Relaxed structures from a DFT study of an ordered monolayer of the phosphonic acid C18H39O3P (R-PO(OH)2 → RPO3H* + H*, R = octadecyl, H* on a surface anion) on bare α-Al2O3(0001)

They can include metastable forms, forms that only their symmetry keeps from distorting, and reference structures, such as a clean host or a free molecule. Many lattices were held, and may come from another functional. Learned potentials proposed many of the starting structures, and made any amorphous part.

A slab (8 Al, 18 C, 39 H, 15 O and 1 P atoms), relaxed in rev-vdW-DF2 with the first 5 atoms held:
81
Lattice="4.4914 -1.5559 0 -0.8983 4.6676 0 0 0 54" pbc="T T F"
Al 0.001 0 1
O 2.917 -0.966 1.137
O 1.299 1.069 1.137
O 3.871 1.453 1.137
Al 0.899 2.593 2.002
Al 2.696 0.517 2.299
O -0.218 1.62 3.293
O 2.3 2.109 3.308
O 0.619 4.041 3.297
Al 0.008 0.004 4.181
Al 0.902 2.581 4.643
O 3.098 -1.069 5.513
O 1.081 0.94 5.496
O -0.612 3.207 5.504
Al 2.683 0.537 6.392
Al 3.529 3.034 6.795
O 2.437 1.909 7.627
O 1.565 -0.351 7.691
O 4.211 -0.115 7.792
H 0.857 3.391 7.977
H 3.657 -0.168 8.61
Al 1.526 1.19 9.039
O 1.023 2.73 9.85
O 0.476 0.102 10.134
O 3.014 0.868 10.063
P -0.268 3.282 10.49
C -0.118 3.065 12.269
H 1.979 3.574 12.305
H -0.039 1.971 12.399
H 3.424 1.82 12.739
H 1.822 0.186 12.907
C 1.078 3.759 12.917
H 1.443 2.164 14.322
C 1.295 3.261 14.347
H 4.295 -0.916 14.492
H 0.372 3.421 14.937
C 3.369 -0.77 15.08
H 3.219 0.325 15.142
H 2.813 2.229 16.408
C 2.665 3.324 16.483
H 1.171 0.692 16.674
H 1.733 3.459 17.066
C 0.238 0.817 17.256
H 0.089 1.909 17.355
H -0.336 3.773 18.536
C 0.414 0.198 18.642
H 2.514 0.662 18.872
H 3.968 -1.238 19.218
C 1.573 0.782 19.443
H 1.427 1.874 19.556
H 0.971 3.719 20.704
C 1.727 0.143 20.822
H 3.828 0.587 21.086
H 0.783 0.262 21.388
C 2.881 0.707 21.646
H 2.742 1.799 21.771
H 3.146 -1.043 22.886
C 3.009 0.048 23.018
H 0.616 2.031 23.331
H 2.055 0.164 23.568
C -0.342 2.149 23.873
H -0.477 3.239 24.013
H 4.384 -1.177 25.092
C -0.245 1.468 25.238
H 1.848 1.886 25.607
H 3.281 0.022 25.769
C 0.877 1.999 26.127
H 0.741 3.087 26.277
H 1.09 0.217 27.331
C 0.937 1.302 27.486
H 3.015 1.72 27.942
H -0.046 1.396 27.985
C 2.023 1.833 28.42
H 1.881 2.921 28.565
H 2.201 0.053 29.627
C 2.025 1.134 29.779
H 1.019 1.213 30.227
H -0.412 3.172 30.333
C 3.063 1.688 30.753
H 2.871 2.751 30.974
H 3.055 1.141 31.709

A slab (8 Al, 18 C, 39 H, 15 O and 1 P atoms), relaxed in rev-vdW-DF2 with the first 5 atoms held:
81
Lattice="4.4914 -1.5559 0 -0.8983 4.6676 0 0 0 54" pbc="T T F"
Al 0.001 0 1
O 2.917 -0.966 1.137
O 1.299 1.069 1.137
O 3.871 1.453 1.137
Al 0.899 2.593 2.002
Al 2.696 0.517 2.299
O -0.218 1.621 3.293
O 2.3 2.109 3.307
O 0.619 4.041 3.298
Al 0.007 0.004 4.181
Al 0.902 2.58 4.643
O 3.098 -1.072 5.51
O 1.083 0.94 5.496
O -0.613 3.207 5.506
Al 2.685 0.536 6.398
Al 3.53 3.034 6.793
O 2.435 1.914 7.639
O 1.566 -0.351 7.684
O 4.194 -0.106 7.774
H 0.854 3.387 7.959
H 3.657 -0.213 8.596
Al 1.526 1.195 9.048
O 0.987 2.719 9.873
O 0.417 0.096 10.037
O 2.976 0.866 10.136
P -0.298 3.306 10.489
C -0.08 3.361 12.275
H 1.606 -0.545 12.42
H 1.173 1.61 12.417
H 3.485 2.219 12.711
H 3.994 -0.226 12.918
C 0.329 2.062 12.967
C 0.731 2.328 14.42
H 1.53 3.095 14.428
H 2.059 0.637 14.646
H -0.121 2.783 14.962
H 0.422 0.348 15.247
C 1.223 1.111 15.196
H 2.475 2.247 16.538
C 1.685 1.474 16.607
H 3.041 -0.19 16.87
H 0.85 1.951 17.155
C 2.215 0.299 17.422
H 1.424 -0.47 17.522
H 3.488 1.485 18.705
C 2.704 0.71 18.81
H 4.078 -0.936 19.089
H 1.876 1.197 19.362
C 3.252 -0.446 19.641
H 1.569 3.449 19.755
H 0.038 2.314 20.904
C 3.745 -0.015 21.021
H 0.635 -0.095 21.331
H 2.919 0.479 21.568
C 4.296 -1.157 21.871
H 2.616 2.736 21.993
H 1.067 1.633 23.119
C 0.288 0.857 23.246
H 0.781 3.905 23.598
H 3.946 -0.2 23.778
C 0.84 -0.266 24.121
H 3.656 2.068 24.25
H 2.085 0.998 25.357
C 1.305 0.223 25.491
H 1.793 3.279 25.907
H 0.464 0.733 26
C 0.946 3.792 26.402
H 0.166 3.018 26.544
H 3.077 0.417 27.619
C 2.287 -0.345 27.764
H 1.44 0.191 28.236
H 2.754 2.717 28.273
C 1.896 3.25 28.726
H 1.108 2.485 28.867
H 4.008 -0.105 29.936
C 3.202 -0.848 30.085
H 2.352 -0.285 30.511
H 3.621 2.187 30.686
C 2.767 2.76 31.083
H 1.961 2.04 31.302
H 3.08 3.212 32.037

A slab (8 Al, 18 C, 39 H, 15 O and 1 P atoms), relaxed in rev-vdW-DF2 with the first 5 atoms held:
81
Lattice="4.4914 -1.5559 0 -0.8983 4.6676 0 0 0 54" pbc="T T F"
Al 0.001 0 1
O 2.917 -0.966 1.137
O 1.299 1.069 1.137
O 3.871 1.453 1.137
Al 0.899 2.593 2.002
Al 2.694 0.519 2.299
O -0.22 1.625 3.307
O 2.296 2.114 3.295
O 0.616 4.043 3.292
Al -0.895 4.663 4.173
Al 0.89 2.591 4.647
O 1.132 0.952 5.496
O 3.858 1.706 5.505
O 2.188 3.598 5.503
Al 2.725 0.522 6.427
Al 4.45 -1.49 6.763
O 4.106 0.061 7.596
O 1.491 -0.476 7.729
O 2.351 2.004 7.7
H 1.517 0.107 8.547
H 2.895 1.692 8.505
Al 0.709 2.5 8.781
O 3.775 1.639 9.805
O 0.828 0.961 9.853
O 1.937 3.344 9.99
P 3.388 3.04 10.37
H 2.765 0.964 12.247
C 3.589 2.955 12.153
H 0.168 4.278 12.295
H 4.316 -0.707 12.575
C 2.722 1.898 12.836
H 1.664 2.219 12.82
C 3.182 1.636 14.271
H -0.244 2.889 14.252
H 2.398 -0.372 14.425
H 3.151 2.579 14.849
C 2.382 0.568 15.008
H 1.318 0.872 15.062
H 3.974 -0.003 16.353
C 2.91 0.299 16.417
H 1.24 2.957 16.596
H 2.902 1.241 16.999
C 1.236 3.898 17.178
H 0.174 4.2 17.255
H 2.857 3.335 18.494
C 1.793 3.632 18.576
H 1.03 1.619 18.766
H 2.688 -0.094 19.158
C 1.033 2.56 19.349
H -0.029 2.859 19.44
H 2.67 1.999 20.645
C 1.608 2.295 20.739
H 0.853 0.28 20.942
H 1.61 3.237 21.321
C 0.856 1.223 21.521
H -0.206 1.519 21.617
H 2.502 0.673 22.812
C 1.439 0.969 22.91
H -0.207 3.62 23.142
H 1.445 1.915 23.484
C 0.695 -0.097 23.708
H 4.123 -1.359 23.808
H 2.355 -0.621 24.991
C 1.292 -0.329 25.095
H -0.346 2.323 25.366
H 1.298 0.626 25.654
C -0.337 3.282 25.919
H 3.093 2.02 26.03
H 1.338 2.767 27.187
C 0.279 3.071 27.301
H 4.022 -0.49 27.627
H 0.303 4.036 27.841
C 4.043 0.482 28.157
H 2.984 0.784 28.273
H 1.232 1.526 29.409
C 0.183 1.854 29.536
H 2.97 2.981 29.941
H 0.235 2.834 30.043
C 3.932 -0.697 30.421
H 2.901 -0.36 30.617
H -0.058 0.729 31.394

A slab (8 Al and 12 O atoms), relaxed in rev-vdW-DF2 with the first 5 atoms held:
20
Lattice="4.4914 -1.5559 0 -0.8983 4.6676 0 0 0 54" pbc="T T F"
Al 0.001 0 1
O 2.917 -0.966 1.137
O 1.299 1.069 1.137
O 3.871 1.453 1.137
Al 0.899 2.593 2.002
Al 2.695 0.519 2.302
O -0.218 1.623 3.3
O 2.299 2.113 3.297
O 0.615 4.043 3.297
Al 0.003 0.001 4.173
Al 0.896 2.589 4.646
O 1.123 0.96 5.505
O 3.866 1.664 5.513
O 2.191 3.595 5.507
Al 2.718 0.491 6.5
Al 3.557 3.069 6.74
O 4.03 -0.007 7.672
O 1.447 -0.172 7.814
O 2.545 2.083 7.75
Al 1.094 1.507 8.272

A slab (24 Al, 36 C, 78 H, 42 O and 2 P atoms), relaxed in rev-vdW-DF2 with the first 15 atoms held:
182
Lattice="1.7966 12.4468 0 -4.4914 1.5559 0 0 0 54" pbc="T T F"
Al -4.49 1.556 1
Al -0.897 4.668 1
Al -1.796 9.335 1
O -1.574 0.59 1.137
O -3.192 2.625 1.137
O -0.621 3.009 1.137
O -2.472 5.258 1.137
O 0.401 5.737 1.137
O -1.519 7.677 1.137
O 1.121 8.369 1.137
O -0.498 10.404 1.137
O -2.417 12.344 1.137
Al -3.592 4.149 2.002
Al 0.001 7.261 2.002
Al -0.897 11.929 2.002
Al -1.799 2.074 2.297
Al -2.693 6.751 2.295
Al 0.901 9.849 2.308
O -0.225 1.624 3.308
O -2.198 3.661 3.296
O -3.89 5.591 3.294
O -1.119 6.292 3.279
O -3.085 8.341 3.297
O -0.27 8.717 3.295
O -2.003 10.959 3.313
O 0.498 11.45 3.299
O -1.176 13.386 3.31
Al -0.913 4.686 4.149
Al -1.772 9.334 4.222
Al 1.789 12.433 4.166
Al -3.621 4.163 4.628
Al 0.035 7.272 4.634
Al -0.908 11.908 4.67
O 0.234 5.592 5.449
O -1.383 0.492 5.53
O -3.405 2.556 5.515
O -2.303 5.139 5.468
O -1.486 7.909 5.462
O -3.155 9.82 5.517
O -0.652 10.292 5.545
O -2.444 12.567 5.504
O -0.649 3.214 5.563
Al -1.859 2.071 6.421
Al -2.634 6.793 6.372
Al 0.912 9.785 6.507
Al -4.477 1.564 6.738
Al -0.925 4.697 6.717
Al -1.763 9.368 6.903
O -1.293 6.222 7.52
O -2.957 1.158 7.601
O -2.959 8.202 7.625
O -3.845 5.758 7.693
O -2.128 10.954 7.721
O 0.589 11.369 7.715
O -0.399 1.623 7.777
O -2.124 3.616 7.772
O -0.243 8.85 7.756
Al -0.026 7.17 8.254
H -3.581 6.442 8.362
H -0.985 1.287 8.516
H 1.06 10.994 8.519
H -1.54 3.373 8.557
Al -1.046 12.124 8.554
Al -3.611 4.224 8.926
O -0.523 3.59 9.832
O -0.079 6.215 9.849
O -2.344 12.613 9.843
O 0.232 12.678 9.858
O -2.428 5.174 10.003
O -3.711 2.734 10.103
P -0.938 5.01 10.346
P 1.667 12.423 10.417
C -0.735 4.961 12.123
H 0.766 7.402 12.132
C 1.498 12.167 12.194
H 0.279 4.572 12.318
H -1.707 6.907 12.286
H 0.838 11.283 12.258
H -1.538 1.506 12.396
H -1.448 4.187 12.456
H -2.009 13.402 12.578
C -0.971 6.297 12.841
H -3.769 3.907 12.873
C -0.867 0.888 13.022
C 0.296 7.116 13.091
H -0.631 9.056 13.356
H -3.461 8.038 13.625
H -2.664 11.035 13.646
C 0.203 1.776 13.664
H -1.428 6.087 13.823
H 0.3 12.911 13.827
C -0.007 8.35 13.938
H -3.52 2.69 14.136
H -1.194 3.314 14.302
H -3.316 5.762 14.441
C 1.222 9.078 14.481
C -0.36 2.727 14.727
H -0.632 8.04 14.801
H 0.142 10.901 14.918
H -2.619 9.912 15.012
H -1.927 13.031 15.201
C -3.795 5.234 15.287
C 0.828 10.202 15.437
H -0.801 2.133 15.55
H -2.991 4.645 15.77
H -0.602 5.341 15.774
H -2.673 7.645 15.938
C -2.492 12.544 16.02
C 0.174 4.726 16.27
H 0.236 9.769 16.268
H -1.782 11.848 16.509
H 0.788 12.698 16.547
H -3.074 2.499 16.736
C -3.208 7.194 16.797
C 1.545 12.045 17.025
H -0.33 4.227 17.121
H 0.068 7.391 17.173
H -2.456 6.582 17.334
H -2.009 9.629 17.43
C -3.61 2.016 17.577
C 0.79 6.753 17.719
H 1.02 11.547 17.864
H -0.347 2.177 18.04
H -2.864 1.369 18.08
H -2.415 4.421 18.271
C -2.569 9.177 18.272
C -4.095 3.089 18.55
H 0.227 6.309 18.563
H 0.724 9.379 18.679
H -1.844 8.533 18.807
H -1.342 11.589 18.95
C -2.972 3.959 19.111
C -3.049 10.282 19.212
H -0.148 1.051 19.387
H 0.309 4.151 19.514
H -2.24 3.319 19.642
H -1.76 6.363 19.793
C -1.912 11.132 19.783
H 0.875 8.272 20.048
C -3.464 5.057 20.052
H 1.391 11.338 20.202
H -1.196 10.475 20.314
H -2.459 1.064 20.491
C -2.337 5.914 20.626
C -2.39 12.231 20.732
H -4.036 4.599 20.883
H -3.522 7.685 21.005
H -1.623 5.264 21.17
H -1.094 8.299 21.324
C -1.25 13.065 21.317
C -2.825 7.024 21.556
H -2.967 11.772 21.559
H -4.192 2.414 21.711
H -0.551 12.399 21.86
H -1.747 2.955 22.045
C -1.69 7.86 22.149
C -3.516 1.729 22.257
H -3.418 6.577 22.379
H -2.857 9.646 22.513
H -0.997 7.199 22.705
H -0.432 10.238 22.828
C -2.361 2.527 22.863
C -2.17 8.981 23.07
H -2.329 13.737 23.072
H -3.499 4.326 23.251
H -1.691 1.838 23.415
H -1.059 4.885 23.518
C -1.026 9.808 23.657
C -2.809 3.653 23.795
H -2.77 8.549 23.895
H -2.189 11.612 24.05
H -0.338 9.139 24.208
C -1.646 4.47 24.36
H -3.399 3.226 24.631
C -1.503 10.93 24.579
H -2.778 6.294 24.757
H -0.959 3.797 24.905
H -0.661 11.532 24.96
C -2.093 5.605 25.28
H -2.045 10.524 25.449
H -1.237 6.196 25.643
H -2.628 5.214 26.161

A slab (24 Al, 36 C, 78 H, 42 O and 2 P atoms), relaxed in rev-vdW-DF2 with the first 15 atoms held:
182
Lattice="1.7966 12.4468 0 -4.4914 1.5559 0 0 0 54" pbc="T T F"
Al -4.49 1.556 1
Al -0.897 4.668 1
Al -1.796 9.335 1
O -1.574 0.59 1.137
O -3.192 2.625 1.137
O -0.621 3.009 1.137
O -2.472 5.258 1.137
O 0.401 5.737 1.137
O -1.519 7.677 1.137
O 1.121 8.369 1.137
O -0.498 10.404 1.137
O -2.417 12.344 1.137
Al -3.592 4.149 2.002
Al 0.001 7.261 2.002
Al -0.897 11.929 2.002
Al -1.795 2.074 2.305
Al -2.693 6.742 2.297
Al 0.9 9.855 2.298
O -0.216 1.627 3.3
O -2.193 3.671 3.31
O -3.871 5.605 3.311
O -1.111 6.283 3.294
O -3.093 8.324 3.29
O -0.284 8.712 3.29
O -2.011 10.963 3.294
O 0.506 11.454 3.295
O -1.179 13.384 3.314
Al -0.008 0.011 4.189
Al -0.898 4.67 4.195
Al -1.797 9.332 4.176
Al -3.576 4.159 4.646
Al -0.003 7.253 4.621
Al -0.89 11.938 4.645
O -3.162 9.794 5.442
O -3.379 2.518 5.513
O -0.609 3.212 5.508
O -2.261 5.177 5.526
O 0.191 5.636 5.537
O -1.514 7.871 5.489
O -0.67 10.307 5.485
O -2.439 12.555 5.517
O 0.428 12.916 5.531
Al -1.804 2.083 6.449
Al -2.722 6.781 6.433
Al 0.893 9.781 6.358
Al -0.85 4.623 6.813
Al -1.754 9.337 6.799
Al -2.622 13.954 6.799
O -2.894 8.221 7.644
O -0.203 8.917 7.566
O -2.241 10.912 7.61
O -2.903 1.096 7.674
O -0.41 1.513 7.735
O -2.02 3.572 7.654
O -3.783 5.762 7.682
H -1.474 11.522 7.675
O -1.175 6.236 7.839
O 0.6 11.5 7.889
Al -3.555 4.128 8.281
Al 0.188 7.412 8.336
H -1.833 6.167 8.566
H 0.947 10.886 8.576
Al -1.652 0.715 8.915
O -3.588 3.853 10.048
O 0.12 7.573 10.085
O 1.403 12.542 10.093
O -2.373 1.625 10.308
O -0.822 9.967 10.354
P -3.662 2.401 10.633
H -2.089 10.484 10.748
P 0.083 8.903 10.926
O -2.953 11.012 11.063
C -3.803 2.516 12.416
H -1.439 7.817 12.363
H -1.837 3.494 12.454
H -0.306 1.393 12.621
C -0.515 8.393 12.558
H -3.848 1.464 12.748
H -3.505 5.298 12.94
H -1.35 10.356 12.924
H 0.214 7.691 13.004
C -2.683 3.3 13.139
H 1.19 10.424 13.363
C -0.806 9.58 13.489
C -3.161 4.623 13.747
H -2.275 2.669 13.95
H -1.215 5.561 13.949
C 0.433 10.202 14.136
H -0.267 12.241 14.172
H -1.494 9.249 14.286
H -4.046 4.426 14.384
C -2.084 5.311 14.589
H -2.924 7.312 14.569
H 0.9 9.469 14.825
C 0.082 11.479 14.898
H -2.381 13.79 15.075
H -1.705 4.591 15.343
C -2.57 6.569 15.313
H -0.618 7.472 15.58
H -0.78 11.286 15.567
H -1.285 1.644 15.68
C 1.231 12.055 15.724
H -3.454 6.317 15.93
C -1.497 7.207 16.2
H -2.391 9.183 16.248
C -0.949 0.904 16.434
H 1.559 11.306 16.472
H -3.442 3.278 16.623
H -1.132 6.454 16.926
C -1.973 8.446 16.962
H -1.829 0.72 17.081
H -0.014 9.356 17.115
H -0.601 3.537 17.218
C 0.172 1.518 17.269
H -2.812 8.169 17.629
C -0.865 9.113 17.781
H -1.697 11.112 17.766
H -3.974 2.338 18.022
C -0.256 2.803 17.974
H -2.769 5.215 18.187
H -0.469 8.389 18.52
C -1.315 10.382 18.508
H -1.138 2.594 18.611
H 0.662 11.252 18.683
C -3.648 4.992 18.824
H 0.04 5.444 18.78
H -2.174 10.146 19.166
C -0.206 11.036 19.335
H -1.005 13.047 19.281
C 0.391 4.71 19.534
H -3.297 4.258 19.577
H -2.124 7.12 19.767
C -0.646 12.321 20.038
H 0.16 10.313 20.092
H -0.46 0.727 20.236
H -0.492 4.485 20.164
H 0.694 7.363 20.333
C -3.012 6.904 20.394
H -1.52 12.106 20.684
H -2.116 2.541 20.8
C -1.34 0.522 20.876
C -3.462 8.185 21.094
H -2.671 6.172 21.154
H -1.481 9.024 21.331
C -1.78 1.813 21.566
H 0.805 12.246 21.642
H 0.14 6.416 21.717
H 0.202 2.658 21.801
H -3.146 10.833 21.901
C -2.37 8.815 21.958
H -2.669 1.609 22.194
H -1.443 4.479 22.346
C -0.688 2.453 22.425
H -2.036 8.079 22.716
C -2.809 10.099 22.66
H -0.825 10.935 22.876
C -1.137 3.742 23.115
H -0.356 1.725 23.192
H 0.797 8.337 23.292
H -3.642 6.108 23.421
C -1.707 10.726 23.513
H -2.503 12.737 23.466
H -2.045 3.54 23.714
H -0.814 6.387 23.887
C -0.068 4.364 24.013
C -2.138 12.011 24.22
H -1.365 9.99 24.268
H -0.159 12.862 24.38
C -0.519 5.667 24.675
H 0.222 3.636 24.796
H -3.005 11.797 24.876
H -3.615 2.242 24.999
H -3.019 8.06 24.995
C -1.022 12.657 25.041
H -1.434 5.478 25.267
C 0.552 6.296 25.566
C -3.254 1.502 25.734
H -0.66 11.934 25.796
H 0.207 7.245 26.007
H -2.425 1.963 26.294
H -3.668 7.177 26.395
H -2.282 13.762 26.442

A slab (24 Al, 36 C, 78 H, 42 O and 2 P atoms), relaxed in rev-vdW-DF2 with the first 15 atoms held:
182
Lattice="1.7966 12.4468 0 -4.4914 1.5559 0 0 0 54" pbc="T T F"
Al -4.49 1.556 1
Al -0.897 4.668 1
Al -1.796 9.335 1
O -1.574 0.59 1.137
O -3.192 2.625 1.137
O -0.621 3.009 1.137
O -2.472 5.258 1.137
O 0.401 5.737 1.137
O -1.519 7.677 1.137
O 1.121 8.369 1.137
O -0.498 10.404 1.137
O -2.417 12.344 1.137
Al -3.592 4.149 2.002
Al 0.001 7.261 2.002
Al -0.897 11.929 2.002
Al -1.796 2.08 2.295
Al -2.693 6.74 2.315
Al 0.899 9.852 2.294
O -0.22 1.641 3.286
O -2.185 3.682 3.301
O -3.872 5.605 3.319
O -1.11 6.288 3.324
O -3.094 8.334 3.321
O -0.275 8.713 3.314
O -2.014 10.944 3.286
O 0.495 11.438 3.275
O -1.189 13.379 3.269
Al -0.005 0.006 4.143
Al -0.896 4.667 4.209
Al -1.793 9.334 4.199
Al -0.912 11.932 4.602
Al -3.593 4.158 4.654
Al 0.016 7.255 4.665
O -3.352 2.511 5.436
O -2.438 12.526 5.447
O 0.423 12.912 5.408
O -1.509 7.901 5.509
O -3.165 9.846 5.547
O -0.736 10.324 5.521
O -0.629 3.249 5.554
O -2.304 5.148 5.565
O 0.238 5.601 5.563
Al -1.79 2.008 6.378
Al 0.829 9.903 6.381
Al -2.639 6.766 6.503
Al -2.668 13.98 6.715
Al -0.921 4.675 6.831
Al -1.774 9.323 6.845
O -2.938 1.118 7.506
O -0.416 1.503 7.533
O -0.188 8.904 7.638
O 0.715 11.301 7.609
O -1.279 6.212 7.68
O -2.941 8.224 7.684
O -2.128 3.619 7.802
O 0.551 4.086 7.951
O -1.999 10.905 7.972
Al -0.013 7.271 8.237
Al -0.63 12.133 8.317
H -1.585 3.291 8.578
H -2.765 10.927 8.587
Al -3.85 3.814 8.678
H -3.745 6.188 8.787
O -0.775 2.635 9.901
O -0.277 12.799 9.933
O -3.252 2.666 9.979
O 0.057 7.383 10.042
P -2.015 1.844 10.398
O -3.395 6.608 10.365
H -1.326 8.235 10.652
P -3.509 8.003 10.911
O -2.1 8.75 11.027
H -2.278 13.286 11.8
H -1.661 5.741 12.073
C -2.117 1.697 12.188
H -1.071 12.117 12.32
C -1.444 13.138 12.512
H -1.144 1.375 12.597
H -2.341 2.701 12.584
C 0.304 6.541 12.585
H -0.523 4.551 12.706
C -0.874 5.591 12.835
H 0.017 7.594 12.764
H -3.359 7.873 13.28
H 0.724 10.56 13.292
H -3.282 4.691 13.759
C -2.021 13.219 13.921
H -4.29 1.76 14.075
C 1.437 10.556 14.141
H -2.547 11.128 14.1
C -1.47 5.773 14.237
H -1.902 6.789 14.324
H -2.052 3.726 14.589
C -2.53 4.725 14.574
H -1.217 13.144 14.68
H -0.994 9.449 14.761
H -0.661 5.732 14.993
H -0.439 2.138 15.381
C 0.651 10.677 15.443
H 0.106 11.639 15.453
H 0.21 8.573 15.715
C -0.34 9.533 15.653
C -3.25 4.948 15.906
H -3.786 5.915 15.879
C 0.258 2.267 16.234
H -3.678 2.868 16.314
H -2.816 8.416 16.257
H 1.349 10.722 16.303
H -2.506 5.041 16.722
H -1.774 10.655 16.815
H -2.16 1.149 16.937
C -1.204 9.71 16.899
C -2.173 8.556 17.149
H -1.604 7.613 17.259
H -1.142 3.419 17.417
C -0.557 2.484 17.508
C -1.502 1.319 17.812
H -0.16 5.888 17.776
H -0.55 9.837 17.785
H -0.913 0.389 17.928
H 0.859 8.151 18.255
H 0.126 2.64 18.366
C -3.053 8.772 18.379
H -2.147 12.617 18.457
C 0.483 6.06 18.663
H -3.428 6.682 18.796
H -2.968 2.453 18.93
C -2.369 1.53 19.053
H -1.984 4.936 19.314
H -2.407 8.939 19.265
C -1.507 12.801 19.343
H -0.909 11.878 19.476
H -0.988 7.219 19.747
H -1.72 1.71 19.933
C -0.398 6.293 19.889
H 0.526 10.092 19.976
C -1.34 5.13 20.196
H -0.749 4.206 20.342
H 1.497 12.378 20.432
C -2.394 13.015 20.569
H 0.247 6.484 20.771
H -3.797 3.993 20.87
C 1.164 10.283 20.862
H -2.728 10.918 21.001
H -2.82 6.289 21.271
C -2.219 5.37 21.422
H -1.3 9.136 21.511
H -1.756 13.206 21.455
C -3.149 4.201 21.745
H -2.547 3.284 21.895
H -0.324 11.422 21.943
C 0.277 10.504 22.087
H -1.574 5.577 22.299
H -1.107 1.502 22.45
C -0.654 9.33 22.39
H -0.053 8.41 22.527
H -0.136 3.8 22.822
C -4.02 4.444 22.976
H 0.916 10.702 22.97
H -3.111 8.18 23.076
C -0.448 1.715 23.315
H -4.332 2.358 23.459
H -2.136 10.468 23.485
C -1.528 9.553 23.625
H -3.369 4.662 23.845
C -2.45 8.376 23.943
H -1.08 12.968 24.048
H -1.844 7.458 24.071
H -1.922 2.858 24.409
H -0.879 9.755 24.499
C -1.307 1.951 24.558
H -0.395 5.628 24.663
C -0.411 13.209 24.892
H 0.578 7.951 25.06
H 0.186 12.306 25.101
C -3.305 8.594 25.192
H -0.647 2.171 25.418
C 0.276 5.851 25.509
H -3.625 6.497 25.707
H -1.042 13.408 25.773
H -2.641 8.793 26.054
H -0.352 6.044 26.393
